Relaxed structures: Im-3m Na(110) on Cmc21 Zn2PN3(100)

9 cells of Na(110) on 4 of Zn2PN3(100), with [1-12] along [001]; the film is strained by +0.1% and −4.0% in the plane and +1.7% along its normal. The learned potential PET-MAD placed the film on the substrate, for up to three pairs of terminations. DFT then relaxed up to 6 Å on each side of the interface, with the rest of the substrate held and the rest of the film rigid, and the same atoms of each slab alone.

The interface (N96Na36P32Zn64), relaxed in r2SCAN+rVV10:
228
Lattice="9.8398 0 0 0 10.8756 0 0 0 43.2" pbc="T T F"
N 1.988 1.644 7.559
N 6.907 1.644 7.559
Zn 0.092 1.952 7.646
Zn 5.012 1.952 7.646
Zn 2.554 3.486 7.648
Zn 7.474 3.486 7.648
N 4.447 3.795 7.56
N 9.367 3.795 7.56
N 1.988 7.082 7.559
N 6.907 7.082 7.559
Zn 0.092 7.389 7.646
Zn 5.012 7.389 7.646
Zn 2.554 8.924 7.648
Zn 7.474 8.924 7.648
N 4.447 9.233 7.56
N 9.367 9.233 7.56
N 4.109 0.652 8.929
N 9.029 0.652 8.929
P 2.394 0.882 8.91
P 7.314 0.882 8.91
P 4.854 4.558 8.911
P 9.774 4.558 8.911
N 1.65 4.788 8.93
N 6.569 4.788 8.93
N 4.109 6.09 8.929
N 9.029 6.09 8.929
P 2.394 6.32 8.91
P 7.314 6.32 8.91
P 4.854 9.996 8.911
P 9.774 9.996 8.911
N 1.65 10.226 8.93
N 6.569 10.226 8.93
N 1.997 1.648 10.288
N 6.917 1.648 10.288
N 4.457 3.79 10.287
N 9.377 3.79 10.287
N 1.997 7.086 10.288
N 6.917 7.086 10.288
N 4.457 9.228 10.287
N 9.377 9.228 10.287
Zn 0.005 1.855 10.511
Zn 4.925 1.855 10.511
Zn 2.465 3.583 10.511
Zn 7.385 3.583 10.511
Zn 0.005 7.293 10.511
Zn 4.925 7.293 10.511
Zn 2.465 9.021 10.511
Zn 7.385 9.021 10.511
Zn 2.457 0.866 12.06
Zn 7.376 0.866 12.06
Zn 4.915 4.571 12.061
Zn 9.835 4.571 12.061
Zn 2.457 6.304 12.06
Zn 7.376 6.304 12.06
Zn 4.915 10.009 12.061
Zn 9.835 10.009 12.061
N 4.45 1.066 12.265
N 9.37 1.066 12.265
N 1.99 4.371 12.265
N 6.91 4.371 12.265
N 4.45 6.504 12.265
N 9.37 6.504 12.265
N 1.99 9.809 12.265
N 6.91 9.809 12.265
P 4.857 1.851 13.609
P 9.777 1.851 13.609
N 1.639 2.075 13.609
N 6.559 2.075 13.609
N 4.099 3.363 13.609
N 9.019 3.363 13.609
P 2.397 3.587 13.609
P 7.317 3.587 13.609
P 4.857 7.289 13.609
P 9.777 7.289 13.609
N 1.639 7.513 13.609
N 6.559 7.513 13.609
N 4.099 8.8 13.609
N 9.019 8.8 13.609
P 2.397 9.025 13.609
P 7.317 9.025 13.609
N 4.45 1.066 14.953
N 9.37 1.066 14.953
N 1.99 4.371 14.953
N 6.91 4.371 14.953
N 4.45 6.504 14.953
N 9.37 6.504 14.953
N 1.99 9.809 14.953
N 6.91 9.809 14.953
Zn 2.46 0.866 15.143
Zn 7.379 0.866 15.143
Zn -0.001 4.572 15.143
Zn 4.919 4.572 15.143
Zn 2.46 6.303 15.143
Zn 7.379 6.303 15.143
Zn -0.001 10.01 15.143
Zn 4.919 10.01 15.143
Zn -0.001 1.853 16.729
Zn 4.919 1.853 16.729
Zn 2.46 3.584 16.729
Zn 7.379 3.584 16.729
Zn -0.001 7.291 16.729
Zn 4.919 7.291 16.729
Zn 2.46 9.022 16.729
Zn 7.379 9.022 16.729
N 1.99 1.653 16.919
N 6.91 1.653 16.919
N 4.45 3.785 16.919
N 9.37 3.785 16.919
N 1.99 7.09 16.919
N 6.91 7.09 16.919
N 4.45 9.223 16.919
N 9.37 9.223 16.919
N 4.099 0.644 18.263
N 9.019 0.644 18.263
P 2.397 0.868 18.263
P 7.317 0.868 18.263
P 4.857 4.57 18.263
P 9.777 4.57 18.263
N 1.639 4.794 18.263
N 6.559 4.794 18.263
N 4.099 6.082 18.263
N 9.019 6.082 18.263
P 2.397 6.306 18.263
P 7.317 6.306 18.263
P 4.857 10.008 18.263
P 9.777 10.008 18.263
N 1.639 10.232 18.263
N 6.559 10.232 18.263
N 1.984 1.659 19.605
N 6.91 1.652 19.612
N 4.443 3.778 19.603
N 9.362 3.778 19.603
N 1.994 7.087 19.614
N 6.899 7.095 19.604
N 4.44 9.215 19.601
N 9.363 9.219 19.604
Zn 4.923 1.851 19.795
Zn 9.833 1.85 19.807
Zn 2.452 3.589 19.805
Zn 7.375 3.58 19.805
Zn 0.008 7.292 19.793
Zn 4.907 7.287 19.806
Zn 2.45 9.017 19.81
Zn 7.373 9.023 19.803
Zn 4.923 4.587 21.342
Zn 9.832 4.58 21.349
Zn 0.004 10.03 21.345
Zn 4.909 10.009 21.347
Zn 2.459 0.874 21.373
Zn 7.369 0.874 21.41
Zn 2.443 6.314 21.432
Zn 7.377 6.309 21.366
N 4.455 1.069 21.567
N 9.36 1.081 21.588
N 1.977 4.372 21.576
N 6.912 4.368 21.583
N 4.438 6.508 21.581
N 9.365 6.513 21.555
N 1.991 9.821 21.579
N 6.895 9.814 21.568
P 4.858 1.848 22.928
N 1.639 2.075 22.92
N 6.559 2.066 22.946
N 4.101 3.366 22.897
N 9.018 3.38 22.949
P 2.394 3.604 22.939
P 9.784 7.296 22.913
N 1.621 7.519 22.912
N 6.551 7.519 22.909
N 4.085 8.805 22.932
N 9.009 8.815 22.9
P 2.367 9.017 22.944
P 7.303 9.045 22.933
P 9.765 1.85 22.958
P 7.302 3.587 22.952
P 4.833 7.277 22.951
Zn 4.949 4.645 24.193
Zn 0.149 4.718 24.187
Zn 0.037 10.087 24.199
Zn 5.008 10.117 24.18
Zn 2.476 0.83 24.346
N 4.413 1.088 24.28
N 9.382 1.083 24.316
N 2.038 4.367 24.304
N 6.878 4.374 24.299
Zn 7.407 6.27 24.298
N 4.468 6.511 24.306
N 9.33 6.525 24.254
N 1.96 9.806 24.297
N 6.919 9.82 24.29
Zn 7.41 0.909 24.66
Zn 2.556 6.293 24.951
Na 2.159 3.445 26.436
Na 7.588 3.804 26.448
Na 9.646 7.244 26.422
Na 5.029 1.634 26.484
Na 5.219 6.655 26.53
Na 2.627 9.325 26.489
Na 6.974 9.448 26.594
Na 9.59 1.027 26.693
Na 2.435 6.3 28
Na 7.676 6.303 29.368
Na 4.55 0.203 29.607
Na 1.415 1.294 29.633
Na 4.475 3.937 29.572
Na 7.677 2.457 29.677
Na 0.681 4.574 29.805
Na 1.108 8.709 29.811
Na 7.864 9.874 29.777
Na 4.658 7.741 29.889
Na 9.382 0.193 32.677
Na 6.102 1.402 32.677
Na 2.822 2.61 32.677
Na 9.382 3.819 32.677
Na 6.102 5.027 32.677
Na 2.822 6.235 32.677
Na 9.382 7.444 32.677
Na 6.102 8.652 32.677
Na 2.822 9.861 32.677
Na 4.459 0.194 35.625
Na 1.179 1.402 35.625
Na 7.739 2.611 35.625
Na 4.459 3.819 35.625
Na 1.179 5.028 35.625
Na 7.739 6.236 35.625
Na 4.459 7.445 35.625
Na 1.179 8.653 35.625
Na 7.739 9.861 35.625

The strained slab of Im-3m Na(110) alone (Na36), relaxed in r2SCAN+rVV10:
36
Lattice="9.8398 0 0 0 10.8756 0 0 0 22.4" pbc="T T F"
Na 9.409 0.217 6.775
Na 6.141 1.43 6.788
Na 2.859 2.644 6.777
Na 9.415 3.845 6.791
Na 6.135 5.058 6.766
Na 2.856 6.269 6.772
Na 9.407 7.464 6.774
Na 6.125 8.678 6.779
Na 2.852 9.893 6.773
Na 4.486 0.229 9.714
Na 1.209 1.44 9.712
Na 7.778 2.636 9.725
Na 4.501 3.854 9.708
Na 1.221 5.068 9.714
Na 7.766 6.259 9.71
Na 4.485 7.48 9.719
Na 1.204 8.693 9.71
Na 7.76 9.883 9.713
Na 9.419 0.225 12.686
Na 6.139 1.433 12.686
Na 2.859 2.641 12.686
Na 9.419 3.85 12.686
Na 6.139 5.058 12.686
Na 2.859 6.267 12.686
Na 9.419 7.475 12.686
Na 6.139 8.683 12.686
Na 2.859 9.892 12.686
Na 4.496 0.225 15.634
Na 1.216 1.434 15.634
Na 7.776 2.642 15.634
Na 4.496 3.85 15.634
Na 1.216 5.059 15.634
Na 7.776 6.267 15.634
Na 4.496 7.476 15.634
Na 1.216 8.684 15.634
Na 7.776 9.893 15.634
